Relaxed surfaces of NbN3Re4 (P-6m2)

Miller indices refer to the conventional cell with roughly a = 2.9 Å, c = 12.7 Å. A slab's termination, or an adsorbate's site, needn't be the most stable one. Unless it was free, the lattice is the bulk crystal's, which may come from another functional.

A (0001) slab (6 N, 2 Nb and 8 Re atoms), relaxed in r2SCAN:
16
Lattice="2.8717 0 0 0 4.974 0 0 0 27.4041" pbc="T T F"
N 0 0.096 7.736
Re 1.436 4.105 8.739
Re 0 1.698 8.817
Re 0 4.957 10.825
Re 1.436 2.474 10.85
N 1.436 4.118 12.214
N 0 1.64 12.304
Nb 1.436 2.468 13.713
Nb 0 4.955 13.691
N 1.436 4.127 15.1
N 0 1.631 15.19
Re 1.436 2.47 16.579
Re 0 4.961 16.554
Re 1.436 4.185 18.587
Re 0 1.618 18.665
N 1.436 2.583 19.668

A (0001) slab (3 N, 1 Nb and 4 Re atoms), relaxed in r2SCAN with the first 4 atoms held:
8
Lattice="2.8717 0 0 -1.4359 2.487 0 0 0 25.9973" pbc="T T F"
Re 0 0 10.837
N 0 1.658 12.265
Nb 0 0 13.702
N 0 1.658 15.139
N 0 0 7.633
Re 0 1.658 8.714
Re 0 0 16.554
Re 0 1.658 18.554
